Relaxed structures from a DFT study of these cases:
- an O vacancy near the interface of amorphous SiO2 on amorphous InGaZnO4
- an O vacancy with added 2 H near the interface of amorphous SiO2 on amorphous InGaZnO4

They can include metastable forms and reference structures, such as a clean host or a free molecule. Learned potentials proposed many of the starting structures, and made any amorphous part.

A periodic cell (Ga20H2In20O149Si35Zn20), relaxed in r2SCAN:
246
Lattice="11 0 0 0 11 0 0 0 26.3236" pbc="T T T"
Si 9.325 10.087 0.106
O 4.753 10.303 0.07
O 7.633 9.972 0.177
O 6.729 1.895 0.417
O 9.769 0.557 0.45
O 1.551 7.482 0.532
Zn 8.845 2.155 0.624
O 4.644 3.745 0.577
Zn 0.452 5.787 0.589
Ga 6.289 0.159 0.737
O 2.15 2.507 0.733
O 2.103 10.435 0.818
In 5.409 5.799 0.932
O 9.549 6.028 1.001
O 6.65 7.471 1.158
O 10.011 9.038 1.167
In 8.643 7.578 1.912
Ga 0.927 8.729 1.911
Zn 3.005 3.882 1.979
In 1.905 1.009 2.207
O 9.053 3.24 2.197
O 1.07 4.738 2.196
O 6.071 10.782 2.499
O 4.314 5.408 2.68
Zn 4.632 9.38 2.709
O 2.723 8.463 2.837
Ga 10.698 3.618 2.875
O 10.967 7.484 3.095
O 0.748 10.256 3.143
O 6.017 2.845 3.166
O 0.461 2.023 3.34
O 3.525 10.936 3.329
O 3.153 2.544 3.446
Zn 7.876 2.498 3.502
Zn 3.677 6.996 3.748
O 8.179 8.558 3.68
Ga 5.574 4.516 3.784
O 7.036 5.632 3.904
Zn 0.815 5.913 3.901
Zn 7.422 10.296 3.876
In 5.052 1.208 4.011
O 8.575 0.83 4.245
Ga 2.26 9.849 4.16
O 5.152 8.219 4.257
O 10.377 4.54 4.508
In 10.66 0.609 4.669
In 9.97 8.171 4.81
O 2.431 6.138 4.934
Zn 6.846 7.408 4.869
Ga 2.58 2.218 5.178
O 6.175 10.89 5.286
O 1.777 0.566 5.402
O 4.792 4.593 5.448
In 8.413 4.957 5.392
O 7.318 3.155 5.572
O 2.681 9.008 5.707
O 10.623 9.831 5.766
O 4.284 1.899 5.92
O 8.591 6.973 5.859
Zn 5.047 9.313 5.97
O 0.205 6.986 6.125
O 10.131 1.875 6.308
O 1.891 3.564 6.287
Zn 10.892 3.67 6.331
Ga 3.184 4.989 6.286
In 7.948 1.242 6.369
Ga 1.909 7.529 6.51
Ga 5.664 3.517 6.735
O 6.231 7.945 6.938
O 9.471 4.777 7.292
In 2.042 10.491 7.258
O 3.03 6.394 7.442
O 8.221 10.489 7.444
O 6.177 1.843 7.62
O 6.635 4.919 7.641
Ga 10.05 6.608 7.555
Zn 10.088 9.811 7.645
O 4.271 10.156 7.571
Ga 4.552 0.975 7.662
O 4.037 3.918 7.892
Ga 7.551 8.826 7.863
O 2.792 1.274 8.226
O 1.579 8.616 8.167
Zn 10.402 1.662 8.321
O 9.242 8.114 8.295
O 0.361 0.004 8.446
Ga 2.42 3.051 8.441
Zn 5.699 6.612 8.361
O 8.531 2.22 8.474
Ga 8.001 4.036 8.591
O 0.582 3.249 8.755
O 0.383 6.131 8.833
Ga 6.869 1.48 9.441
In 2.308 6.969 9.396
O 4.373 7.64 9.472
O 6.869 9.108 9.571
O 5.091 0.714 9.685
Ga 10.804 4.638 9.731
In 4.792 9.614 9.739
Zn 4.869 4.121 9.832
O 6.658 3.322 9.914
O 8.964 4.906 9.934
Zn 0.961 9.661 9.971
O 3.164 3.066 10.232
O 6.299 6.133 10.394
O 3.513 5.58 10.575
O 2.872 10.113 10.7
O 10.316 10.326 10.792
O 7.745 0.734 10.899
In 3.169 1.128 10.89
In 8.389 9.598 10.875
O 1.413 8.017 11.082
Ga 7.942 5.882 11.196
Ga 4.799 6.77 11.296
O 0.56 4.94 11.381
O 9.819 2.596 11.514
Zn 2.406 4.29 11.524
O 8.982 7.333 11.635
Ga 10.566 0.911 11.729
O 1.289 1.53 11.837
In 7.771 2.759 11.805
O 4.778 8.538 12.023
O 5.718 2.534 12.303
In 0.158 6.919 12.316
O 7.58 4.723 12.579
In 2.701 8.965 12.718
Zn 10.712 3.766 12.804
O 7.576 9.483 12.791
O 3.619 1.12 12.983
O 4.59 5.812 13.073
O 9.942 0.127 13.346
O 2.541 4.198 13.443
O 2.191 6.903 13.407
Zn 7.924 0.269 13.534
Si 5.116 1.556 13.487
Zn 8.527 7.931 13.539
Ga 5.761 9.221 13.526
O 5.931 0.148 13.635
O 10.296 5.522 13.62
O 10.42 8.446 13.634
O 1.375 10.22 13.746
In 5.897 4.259 13.837
In 1.907 1.994 13.889
Si 3.137 5.668 13.891
O 8.129 2.164 13.95
H 0.202 2.776 14.015
Si 10.826 9.947 14.097
O 6.656 7.786 14.407
O 4.066 9.201 14.503
O 5.089 2.553 14.735
Si 9.822 5.517 15.159
O 8.687 6.684 15.373
Si 8.572 2.617 15.458
O 9.27 4.06 15.457
O 6.431 5.28 15.488
O 3.456 5.643 15.483
Si 7.027 6.734 15.601
O 10.316 10.062 15.651
O 2.132 1.937 15.873
O 9.656 1.569 16.101
O 0.078 5.763 16.124
Si 4.019 9.637 16.084
H 7.399 2.748 16.281
O 5.326 10.56 16.29
O 2.697 10.438 16.533
O 7.834 10.794 16.454
Si 9.444 0.038 16.596
Si 3.593 5.081 17.004
O 6.664 7.367 17.044
Si 2.402 0.953 17.088
O 4.358 3.679 17.06
O 4.219 8.393 17.089
Si 6.456 0.112 17.276
O 6.181 1.674 17.55
O 2.09 4.947 17.623
Si 0.58 5.52 17.628
Si 5.268 7.443 17.873
O 3.65 1.392 18.045
Si 4.845 2.474 17.997
O 4.479 6.045 17.965
O 1.147 0.943 18.103
O 9.838 10.78 18.138
O 0.544 6.992 18.304
O 10.58 4.545 18.465
O 6.483 10.394 18.723
Si 10.846 0.719 18.995
O 10.016 2.086 19.265
O 5.712 7.99 19.345
O 5.246 3.079 19.451
O 2.571 8.056 19.634
Si 10.315 3.588 19.746
Si 1.103 7.378 19.75
Si 5.854 9.518 19.913
O 4.329 9.917 20.312
O 0.251 0.053 20.404
O 3.076 4.086 20.475
O 0.121 8.429 20.485
O 1.228 6.041 20.64
O 0.625 3.508 20.681
Si 4.65 3.87 20.703
O 9.095 4.134 20.691
O 5.263 5.362 20.892
Si 3.3 8.811 20.874
Si 1.709 4.59 21.133
O 6.696 9.715 21.272
Si 0.575 9.76 21.3
O 2.147 9.605 21.686
O 4.019 7.66 21.782
O 4.906 3.019 22.055
Si 4.994 6.408 22.096
Si 8.796 3.97 22.274
O 7.501 3.044 22.518
O 6.453 6.968 22.466
O 1.865 4.701 22.732
O 10.789 9.868 22.687
O 6.042 0.826 22.827
Si 6.717 10.353 22.781
O 8.888 8.048 22.854
Si 6.076 2.424 22.991
O 10.125 3.414 23.008
O 8.523 5.413 23.025
O 8.294 10.608 23.106
Si 7.844 6.888 23.24
O 4.343 5.553 23.34
Si 9.416 9.494 23.407
Si 2.896 5.051 23.914
O 6.049 9.38 23.863
O 5.767 2.854 24.526
Si 10.555 3.429 24.578
O 2.348 6.341 24.744
O 0.731 2.346 24.817
O 2.964 3.69 24.804
O 7.587 6.932 24.851
O 9.707 9.448 24.987
O 2.985 0.918 25.132
O 2.834 9.081 25.087
O 10.894 4.921 25.174
O 9.127 3.158 25.34
Si 2.236 2.362 25.438
In 8.704 5.262 25.644
Si 2.751 7.571 25.722
In 6.184 8.456 25.654
Si 3.154 10.472 25.905
Si 5.944 3.203 26.095
O 4.306 7.275 26.195
O 6.869 4.549 26.302

A periodic cell (Ga20H2In20O149Si35Zn20, charge +4), relaxed in r2SCAN:
246
Lattice="11 0 0 0 11 0 0 0 26.3236" pbc="T T T"
Si 9.302 10.102 0.092
O 7.614 9.978 0.162
O 4.679 10.258 0.244
O 6.717 1.896 0.429
O 9.726 0.56 0.559
O 4.648 3.757 0.605
Zn 0.461 5.784 0.571
O 1.558 7.46 0.552
Ga 6.274 0.158 0.735
Zn 8.812 2.17 0.664
O 2.141 2.5 0.754
O 1.999 10.384 0.833
In 5.428 5.802 0.92
O 9.551 5.996 1.019
O 10.002 9.042 1.14
O 6.662 7.479 1.185
In 8.657 7.578 1.914
Ga 0.937 8.783 1.857
Zn 3.034 3.881 1.955
In 1.856 1.015 2.198
O 1.079 4.745 2.207
O 9.069 3.216 2.258
O 6.088 10.827 2.521
Zn 4.589 9.436 2.571
O 4.341 5.445 2.692
O 2.721 8.494 2.838
Ga 10.717 3.646 2.913
O 10.967 7.531 3.089
O 6.053 2.899 3.205
O 0.73 10.285 3.174
O 3.5 10.97 3.293
O 0.494 2.066 3.424
O 3.189 2.579 3.455
Zn 7.887 2.51 3.57
Zn 3.696 7.032 3.708
O 8.202 8.578 3.71
Ga 5.591 4.57 3.795
Zn 0.845 5.961 3.834
Zn 7.398 10.304 3.898
In 5.034 1.246 3.956
O 7.061 5.688 3.971
O 5.165 8.284 4.214
Ga 2.265 9.867 4.153
O 8.566 0.831 4.309
O 10.377 4.593 4.538
In 10.676 0.613 4.7
In 10.002 8.211 4.816
O 2.431 6.199 4.929
Zn 6.85 7.461 4.859
Ga 2.593 2.252 5.165
O 6.12 10.902 5.279
O 1.816 0.598 5.431
In 8.425 5.017 5.444
O 4.811 4.646 5.463
O 7.349 3.187 5.617
O 2.755 9.037 5.709
O 10.771 9.824 5.798
O 4.32 1.947 5.923
Zn 4.976 9.325 5.923
O 8.609 7.056 5.962
O 0.201 7.026 6.167
O 10.143 1.905 6.343
O 1.91 3.581 6.314
Zn 10.905 3.715 6.313
Ga 3.188 5.022 6.262
In 7.957 1.283 6.417
Ga 1.928 7.548 6.468
Ga 5.668 3.529 6.723
O 6.214 7.959 6.873
O 8.31 10.424 7.229
O 9.473 4.805 7.346
In 2.074 10.515 7.253
O 3.031 6.416 7.432
Ga 4.6 0.998 7.608
Ga 10.046 6.66 7.595
Zn 10.139 9.816 7.638
O 4.337 10.18 7.568
O 6.207 1.868 7.683
O 6.637 4.924 7.673
Ga 7.557 8.85 7.767
O 4.052 3.931 7.89
O 1.593 8.657 8.169
O 2.859 1.269 8.278
Zn 10.428 1.689 8.314
Zn 5.686 6.616 8.306
Ga 2.435 3.062 8.408
O 9.228 8.161 8.431
O 0.387 0.038 8.471
O 8.548 2.197 8.549
Ga 8.011 4.035 8.605
O 0.602 3.253 8.773
O 0.367 6.176 8.875
In 2.323 6.989 9.369
O 4.402 7.658 9.433
O 6.922 9.259 9.472
Ga 6.889 1.507 9.564
Ga 10.823 4.65 9.728
In 4.843 9.618 9.739
O 5.168 0.703 9.784
Zn 4.879 4.119 9.764
O 6.669 3.356 9.977
O 8.977 4.811 10.014
Zn 0.996 9.657 9.95
O 3.17 3.069 10.227
O 6.358 6.229 10.379
O 3.556 5.588 10.507
In 8.561 9.173 10.708
O 2.886 10.098 10.677
O 10.306 10.28 10.729
In 3.184 1.118 10.797
O 7.91 0.916 11.066
O 1.42 8.027 11.078
Ga 7.942 5.855 11.199
Ga 4.814 6.771 11.253
O 0.623 4.948 11.358
Zn 2.516 4.316 11.517
O 9.058 7.256 11.618
Ga 10.485 0.88 11.656
O 9.951 2.662 11.708
O 1.27 1.386 11.829
In 7.867 2.925 11.873
O 4.778 8.51 12.001
In 0.206 6.885 12.337
O 5.746 2.566 12.361
O 7.583 9.388 12.593
O 7.514 4.818 12.65
In 2.725 8.969 12.686
O 3.666 1.003 12.899
Zn 0.112 3.772 12.866
O 4.455 5.745 13.043
Zn 7.918 0.249 13.092
O 9.931 0.109 13.303
Si 5.13 1.485 13.449
O 2.281 4.29 13.421
O 2.142 6.993 13.447
Zn 8.515 7.916 13.547
Ga 5.768 9.2 13.485
O 5.992 0.103 13.557
O 10.368 5.444 13.627
O 10.4 8.432 13.588
In 5.788 4.272 13.844
O 1.335 10.225 13.791
In 1.832 1.38 13.868
O 8.076 2.065 13.912
Si 3.015 5.696 13.908
H 0.201 2.602 14.034
Si 10.755 9.919 14.096
O 6.673 7.793 14.375
O 4.067 9.249 14.459
O 5.036 2.492 14.704
Si 9.812 5.449 15.146
O 8.664 6.619 15.291
Si 8.57 2.526 15.388
O 9.213 3.985 15.387
O 6.372 5.278 15.469
O 3.397 5.647 15.472
Si 7.011 6.717 15.582
O 10.245 10.018 15.63
O 2.238 1.921 15.745
O 9.63 1.509 16.079
Si 4.025 9.658 16.059
H 7.336 2.627 16.223
O 0.02 5.686 16.155
O 5.307 10.618 16.262
O 2.685 10.454 16.486
O 7.809 10.759 16.552
Si 9.411 10.98 16.633
Si 2.414 0.969 17.048
O 4.372 3.72 17.007
Si 3.554 5.104 17.005
O 6.657 7.355 17.015
O 4.233 8.408 17.037
Si 6.417 0.136 17.299
O 6.195 1.742 17.484
O 2.064 4.913 17.617
Si 0.545 5.478 17.666
O 4.447 6.074 17.946
Si 5.261 7.459 17.86
O 1.113 1.052 17.977
O 3.661 1.435 17.975
Si 4.848 2.537 17.977
O 9.902 10.746 18.137
O 0.514 6.953 18.319
O 10.563 4.487 18.489
O 6.344 10.501 18.77
Si 10.892 0.724 18.977
O 10.015 2.043 19.297
O 5.708 8.035 19.309
O 5.219 3.112 19.433
O 2.529 7.995 19.676
Si 10.311 3.548 19.79
Si 1.042 7.352 19.781
Si 5.772 9.545 19.938
O 0.434 0.04 20.317
O 4.24 9.888 20.333
O 3.069 4.167 20.46
O 0.068 8.436 20.475
O 0.634 3.467 20.707
Si 4.633 3.901 20.705
O 9.088 4.103 20.722
O 1.124 6.02 20.687
O 5.301 5.366 20.912
Si 3.251 8.754 20.919
Si 1.686 4.587 21.154
O 6.615 9.716 21.299
Si 0.568 9.757 21.283
O 4.024 7.631 21.807
O 2.099 9.508 21.765
O 4.867 3.027 22.044
Si 5.011 6.394 22.127
Si 8.774 3.955 22.301
O 6.458 6.979 22.516
O 7.462 3.059 22.553
O 10.697 9.985 22.602
O 5.973 0.84 22.831
O 1.873 4.671 22.754
Si 6.632 10.366 22.803
O 8.899 8.066 22.877
Si 6.029 2.434 22.991
O 10.093 3.372 23.04
O 8.536 5.407 23.072
O 8.204 10.607 23.145
Si 7.866 6.895 23.253
O 4.358 5.529 23.368
Si 9.384 9.542 23.383
Si 2.913 5.013 23.925
O 5.947 9.423 23.912
O 5.724 2.85 24.538
Si 10.563 3.389 24.587
O 0.734 2.312 24.839
O 2.975 3.65 24.823
O 2.353 6.283 24.789
O 7.617 6.955 24.875
O 9.731 9.55 24.963
O 2.829 9.05 25.114
O 2.984 0.878 25.198
O 10.883 4.898 25.177
O 9.155 3.142 25.406
Si 2.241 2.333 25.452
In 8.705 5.264 25.623
In 6.189 8.43 25.649
Si 2.757 7.534 25.732
Si 3.109 10.427 25.951
Si 5.933 3.202 26.092
O 4.318 7.266 26.21
O 6.878 4.538 26.303

A periodic cell (Ga20H2In20O149Si35Zn20), relaxed in r2SCAN:
246
Lattice="11 0 0 0 11 0 0 0 26.3236" pbc="T T T"
O 4.762 10.31 0.036
Si 9.316 10.081 0.116
O 7.626 9.993 0.174
O 9.784 0.554 0.416
O 6.737 1.908 0.387
O 1.547 7.492 0.498
Zn 8.851 2.145 0.617
O 4.642 3.752 0.559
Zn 0.47 5.791 0.588
Ga 6.28 0.179 0.723
O 2.152 2.527 0.717
O 2.106 10.458 0.79
In 5.411 5.809 0.933
O 9.571 6.022 1.011
O 6.679 7.46 1.149
O 9.993 9.04 1.185
Ga 0.895 8.726 1.908
Zn 2.992 3.906 1.971
In 8.655 7.553 1.957
In 1.875 1.022 2.182
O 9.049 3.246 2.177
O 1.068 4.755 2.201
O 6.04 10.823 2.481
O 4.284 5.429 2.665
Zn 4.593 9.414 2.666
O 2.66 8.478 2.822
Ga 10.687 3.639 2.867
O 6.007 2.894 3.148
O 10.924 7.49 3.095
O 0.709 10.278 3.126
O 3.488 10.957 3.306
O 0.466 2.055 3.355
O 3.143 2.567 3.427
Zn 7.857 2.514 3.48
Zn 3.647 7.022 3.716
O 8.161 8.58 3.704
Ga 5.558 4.559 3.77
O 7.02 5.684 3.892
Zn 0.786 5.931 3.912
Zn 7.382 10.319 3.854
In 5.008 1.26 3.972
Ga 2.225 9.871 4.141
O 8.551 0.846 4.224
O 5.113 8.258 4.196
O 10.354 4.553 4.508
In 10.627 0.624 4.654
Zn 6.817 7.455 4.843
In 9.962 8.207 4.822
O 2.411 6.171 4.939
Ga 2.51 2.248 5.138
O 6.134 10.953 5.257
O 1.741 0.588 5.395
O 4.77 4.631 5.438
In 8.395 4.981 5.364
O 7.288 3.185 5.579
O 2.665 9.043 5.692
O 10.634 9.857 5.794
O 4.219 1.946 5.899
O 8.602 6.989 5.901
Zn 4.996 9.384 5.894
O 0.215 7.006 6.124
In 7.894 1.237 6.343
O 10.092 1.863 6.323
O 1.833 3.588 6.281
Zn 10.827 3.663 6.324
Ga 3.142 4.985 6.255
Ga 1.932 7.547 6.489
Ga 5.639 3.527 6.699
O 6.169 7.988 6.834
In 1.944 10.508 7.245
O 9.41 4.789 7.323
O 3.175 6.448 7.406
O 8.125 10.475 7.444
Ga 9.996 6.642 7.508
O 4.22 10.19 7.535
Ga 4.469 1.011 7.595
O 6.107 1.855 7.594
Zn 9.988 9.836 7.629
O 6.512 4.935 7.687
O 3.97 3.936 7.891
Ga 7.485 8.777 7.864
Zn 5.299 6.617 7.966
O 1.594 8.606 8.163
O 2.728 1.284 8.259
Zn 10.337 1.659 8.34
O 9.198 8.123 8.333
Ga 2.369 3.077 8.444
O 8.463 2.234 8.459
O 0.275 10.975 8.503
Ga 7.949 4.066 8.575
O 0.537 3.225 8.801
O 0.369 6.137 8.779
Ga 6.799 1.5 9.38
In 2.267 6.973 9.395
O 4.371 7.648 9.442
O 6.823 9.1 9.578
In 4.75 9.647 9.633
O 5.038 0.737 9.682
Zn 4.888 4.236 9.75
Ga 10.78 4.672 9.686
O 6.621 3.313 9.94
O 8.943 4.771 10.018
Zn 0.903 9.629 9.961
O 3.133 3.094 10.265
O 3.495 5.627 10.607
O 6.282 6.009 10.568
O 2.787 10.136 10.673
O 7.692 0.749 10.837
In 3.145 1.139 10.804
In 8.391 9.738 10.766
O 10.397 10.328 11.019
O 1.379 7.986 11.113
Ga 4.809 6.845 11.191
O 0.568 4.962 11.349
Ga 7.944 5.795 11.262
Zn 2.416 4.333 11.544
O 9.869 2.442 11.653
In 7.849 2.714 11.715
O 9.063 7.169 11.709
Ga 10.731 0.846 12.009
O 4.743 8.533 12.031
O 1.296 1.85 12.329
O 5.84 2.404 12.359
In 0.149 6.86 12.384
Zn 10.903 3.676 12.694
O 7.607 4.601 12.666
In 2.682 8.971 12.655
O 7.552 9.47 12.726
O 3.728 0.811 12.843
O 4.519 5.772 13.173
Si 5.142 1.384 13.419
Zn 8.526 7.944 13.418
O 2.397 4.246 13.533
O 2.138 6.925 13.491
Ga 5.768 9.17 13.487
O 9.972 0.077 13.585
Zn 7.974 0.187 13.61
In 5.777 4.182 13.604
O 10.337 5.308 13.71
O 6.016 0.093 13.819
O 10.384 8.355 13.78
O 1.377 10.104 13.799
Si 3.073 5.703 13.979
In 2.462 2.108 14.073
O 8.127 2.075 14.101
Si 10.863 9.836 14.245
H 10.635 2.68 14.33
O 6.698 7.632 14.32
O 4.67 2.496 14.536
O 4.137 9.173 14.522
Si 9.335 2.495 15.071
Si 9.821 5.376 15.225
O 6.549 5.122 15.433
O 8.72 6.564 15.489
O 3.425 5.688 15.57
Si 7.096 6.706 15.569
O 9.03 3.998 15.651
H 7.242 4.51 15.768
O 10.417 9.973 15.82
O 1.924 1.973 15.986
Si 4.064 9.646 16.078
O 0.098 5.566 16.168
O 9.702 1.508 16.286
O 5.389 10.519 16.36
O 2.761 10.512 16.465
O 7.908 10.707 16.545
Si 9.511 10.949 16.726
O 4.444 3.74 17.004
O 6.585 7.264 16.969
Si 2.417 0.966 17.131
Si 3.586 5.098 17.071
O 4.177 8.393 17.09
Si 6.521 0.167 17.275
O 6.287 1.78 17.317
O 2.111 4.871 17.704
Si 0.598 5.452 17.688
Si 4.947 2.511 17.915
Si 5.237 7.469 17.872
O 3.747 1.437 17.954
O 4.46 6.068 18.039
O 1.261 0.849 18.245
O 0.577 6.961 18.278
O 9.908 10.718 18.265
O 10.587 4.506 18.523
O 6.466 10.616 18.794
Si 10.922 0.666 19.106
O 10.089 2.036 19.318
O 5.803 8.101 19.253
O 5.343 3.07 19.383
O 2.606 8.072 19.596
Si 1.154 7.362 19.724
Si 10.353 3.542 19.804
Si 5.882 9.606 19.908
O 4.343 9.922 20.311
O 3.142 4.015 20.427
O 0.302 0.02 20.522
O 0.173 8.389 20.491
O 1.327 6.001 20.562
O 0.684 3.482 20.703
Si 4.72 3.821 20.664
O 9.119 4.087 20.712
O 5.318 5.316 20.864
Si 3.344 8.782 20.863
Si 1.792 4.56 21.104
O 6.73 9.733 21.26
Si 0.628 9.69 21.366
O 4.083 7.609 21.709
O 2.202 9.528 21.723
O 4.968 2.951 21.996
Si 5.053 6.365 22.073
Si 8.823 3.945 22.302
O 6.506 6.941 22.416
O 7.536 3.012 22.535
O 1.944 4.718 22.69
O 8.919 8.016 22.843
O 10.859 9.767 22.757
Si 6.776 10.335 22.788
O 6.09 0.798 22.867
Si 6.108 2.397 23
O 10.163 3.4 23.012
O 8.548 5.392 23.022
O 8.362 10.583 23.074
Si 7.871 6.865 23.239
O 4.401 5.529 23.321
Si 9.447 9.446 23.429
O 6.121 9.33 23.841
Si 2.941 5.061 23.903
O 5.755 2.865 24.507
Si 10.579 3.431 24.588
O 2.39 6.365 24.698
O 0.752 2.344 24.805
O 2.978 3.701 24.786
O 7.597 6.915 24.839
O 9.686 9.4 25.011
O 3.009 0.936 25.109
O 2.841 9.096 25.062
O 10.922 4.924 25.167
O 9.147 3.163 25.337
Si 2.256 2.372 25.428
In 8.717 5.26 25.67
Si 2.76 7.589 25.706
In 6.206 8.456 25.667
Si 3.16 10.487 25.885
Si 5.943 3.215 26.082
O 4.312 7.294 26.191
O 6.867 4.558 26.277

A periodic cell (Ga20H2In20O149Si35Zn20), relaxed in r2SCAN:
246
Lattice="11 0 0 0 11 0 0 0 26.3236" pbc="T T T"
O 4.751 10.312 0.019
Si 9.303 10.07 0.124
O 7.615 9.986 0.189
O 9.78 0.547 0.389
O 6.727 1.897 0.357
O 4.63 3.741 0.54
O 1.554 7.486 0.495
Zn 8.843 2.137 0.583
Zn 0.48 5.786 0.582
Ga 6.261 0.173 0.715
O 2.132 2.521 0.704
O 2.101 10.451 0.784
In 5.401 5.8 0.93
O 9.588 6.003 1.034
O 6.71 7.424 1.11
O 9.99 9.037 1.192
Ga 0.897 8.72 1.91
Zn 2.983 3.898 1.964
In 8.666 7.539 1.969
O 9.052 3.232 2.148
In 1.871 1.016 2.177
O 1.068 4.747 2.195
O 6.025 10.816 2.474
O 4.278 5.419 2.66
Zn 4.579 9.407 2.673
O 2.659 8.471 2.824
Ga 10.683 3.631 2.854
O 6.003 2.886 3.136
O 10.925 7.483 3.095
O 0.705 10.273 3.124
O 3.478 10.951 3.309
O 0.463 2.049 3.353
O 3.136 2.558 3.418
Zn 7.855 2.507 3.453
Zn 3.642 7.012 3.72
O 8.155 8.573 3.704
Ga 5.554 4.55 3.767
Zn 7.376 10.311 3.84
O 7.014 5.678 3.886
Zn 0.782 5.921 3.914
In 5.005 1.253 3.966
Ga 2.217 9.868 4.148
O 8.546 0.841 4.204
O 5.111 8.246 4.198
O 10.35 4.539 4.5
In 10.619 0.618 4.65
Zn 6.816 7.445 4.85
In 9.96 8.201 4.822
O 2.409 6.153 4.939
Ga 2.499 2.236 5.129
O 6.135 10.943 5.254
O 1.729 0.577 5.399
O 4.761 4.609 5.433
In 8.391 4.971 5.356
O 7.281 3.178 5.574
O 2.657 9.031 5.693
O 10.619 9.854 5.793
O 4.206 1.923 5.886
O 8.6 6.978 5.894
Zn 4.998 9.367 5.897
O 0.214 6.997 6.117
In 7.884 1.224 6.321
O 10.074 1.851 6.322
O 1.826 3.569 6.288
Zn 10.816 3.651 6.323
Ga 3.139 4.973 6.259
Ga 1.929 7.535 6.497
Ga 5.638 3.522 6.699
O 6.174 7.981 6.847
O 9.403 4.785 7.322
In 1.943 10.491 7.251
O 3.169 6.433 7.411
Ga 9.997 6.636 7.502
O 4.223 10.164 7.539
O 8.12 10.489 7.466
Ga 4.473 0.984 7.567
O 6.103 1.842 7.576
Zn 9.985 9.833 7.628
O 6.507 4.935 7.68
O 3.961 3.913 7.885
Ga 7.489 8.777 7.872
Zn 5.312 6.612 7.995
O 1.591 8.594 8.166
O 2.738 1.266 8.259
Zn 10.32 1.646 8.339
O 9.203 8.119 8.323
Ga 2.347 3.057 8.423
O 8.454 2.243 8.47
O 0.271 10.966 8.511
Ga 7.942 4.078 8.572
O 0.517 3.212 8.796
O 0.371 6.129 8.77
Ga 6.809 1.483 9.351
In 2.269 6.966 9.407
O 4.372 7.614 9.462
O 6.845 9.1 9.588
In 4.769 9.603 9.649
O 5.061 0.701 9.665
Zn 4.846 4.222 9.744
Ga 10.775 4.672 9.682
O 6.574 3.303 9.915
O 8.935 4.757 10.03
Zn 0.892 9.637 9.98
O 3.082 3.072 10.257
O 3.5 5.591 10.594
O 6.32 6.04 10.57
In 3.211 1.119 10.74
O 2.789 10.13 10.674
O 7.664 0.766 10.848
In 8.402 9.763 10.779
O 1.364 7.991 11.111
O 10.407 10.368 11.058
O 0.575 4.963 11.337
Ga 7.964 5.809 11.297
Ga 4.819 6.782 11.251
Zn 2.419 4.314 11.563
In 7.79 2.769 11.656
O 9.789 2.429 11.75
O 9.092 7.17 11.754
O 4.75 8.525 12.008
Ga 10.711 0.868 12.082
In 0.159 6.851 12.406
O 1.191 1.959 12.488
O 5.854 2.489 12.472
In 2.691 8.976 12.647
Zn 10.922 3.666 12.681
O 7.653 4.602 12.685
O 7.589 9.478 12.72
O 3.696 0.889 12.795
O 4.55 5.754 13.12
Si 5.11 1.404 13.431
O 2.43 4.266 13.545
O 2.171 6.937 13.453
Zn 8.527 7.933 13.478
Ga 5.786 9.15 13.464
O 9.944 0.076 13.646
Zn 7.94 0.211 13.581
O 5.981 0.086 13.743
O 10.395 5.261 13.73
In 5.88 4.206 13.803
O 10.401 8.357 13.836
O 1.374 10.126 13.782
Si 3.12 5.724 13.949
In 2.474 2.156 14.137
O 8.063 2.012 14.325
O 6.698 7.702 14.336
Si 10.873 9.844 14.254
H 10.611 2.51 14.406
O 4.139 9.165 14.497
O 4.62 2.423 14.616
Si 9.318 2.544 15.115
Si 9.825 5.41 15.225
O 8.676 6.553 15.367
O 6.367 5.207 15.479
O 3.429 5.742 15.545
Si 7.023 6.646 15.545
O 9.182 4.003 15.76
O 10.475 10.034 15.863
O 1.847 1.925 16.042
Si 4.107 9.629 16.05
O 0.083 5.747 16.166
O 5.425 10.53 16.31
O 2.802 10.494 16.429
O 9.687 1.568 16.52
O 7.932 10.722 16.587
Si 9.511 10.848 16.823
O 4.355 3.737 16.999
Si 3.617 5.162 17.043
O 6.677 7.34 16.968
Si 2.452 0.918 17.133
O 4.239 8.411 17.096
Si 6.504 0.184 17.275
O 6.291 1.795 17.319
H 9.874 2.063 17.368
O 2.125 5.021 17.689
Si 0.609 5.578 17.664
O 3.773 1.42 17.944
Si 4.94 2.538 17.89
Si 5.325 7.481 17.852
O 4.537 6.082 18.012
O 1.344 0.673 18.291
O 0.533 7.056 18.322
O 9.927 10.686 18.357
O 10.621 4.57 18.478
O 6.458 10.624 18.787
Si 0.004 0.628 19.145
O 10.235 2.082 19.078
O 5.835 8.104 19.268
O 5.334 3.105 19.357
O 2.597 8.091 19.632
Si 10.412 3.575 19.73
Si 1.134 7.413 19.766
Si 5.898 9.606 19.911
O 4.361 9.927 20.321
O 3.153 4.097 20.409
O 0.179 8.471 20.531
O 0.279 0.109 20.625
Si 4.728 3.858 20.644
O 9.133 3.978 20.632
O 1.266 6.032 20.585
O 0.716 3.486 20.656
O 5.35 5.34 20.869
Si 3.354 8.803 20.884
Si 1.792 4.596 21.095
O 6.755 9.756 21.256
Si 0.647 9.745 21.433
O 4.071 7.619 21.73
O 2.227 9.587 21.741
O 4.962 2.962 21.965
Si 5.057 6.381 22.079
Si 8.829 3.938 22.235
O 6.495 6.983 22.434
O 7.531 3.028 22.495
O 1.935 4.719 22.681
O 6.099 0.816 22.85
O 8.569 5.424 22.847
O 8.927 8.043 22.81
O 10.886 9.792 22.825
Si 6.796 10.356 22.785
Si 6.105 2.416 22.973
O 10.161 3.412 22.975
O 8.383 10.609 23.07
Si 7.899 6.864 23.189
O 4.397 5.525 23.31
Si 9.446 9.455 23.441
O 6.149 9.357 23.847
Si 2.938 5.058 23.896
O 5.757 2.887 24.48
Si 10.565 3.442 24.557
O 2.39 6.36 24.694
O 0.737 2.355 24.78
O 2.969 3.693 24.77
O 7.646 6.875 24.795
O 9.646 9.365 25.023
O 2.985 0.93 25.094
O 10.903 4.932 25.148
O 2.832 9.091 25.052
O 9.13 3.166 25.301
Si 2.237 2.369 25.415
In 6.235 8.435 25.648
In 8.714 5.254 25.703
Si 2.764 7.586 25.7
Si 3.15 10.484 25.875
Si 5.933 3.211 26.064
O 4.32 7.293 26.176
O 6.859 4.549 26.277
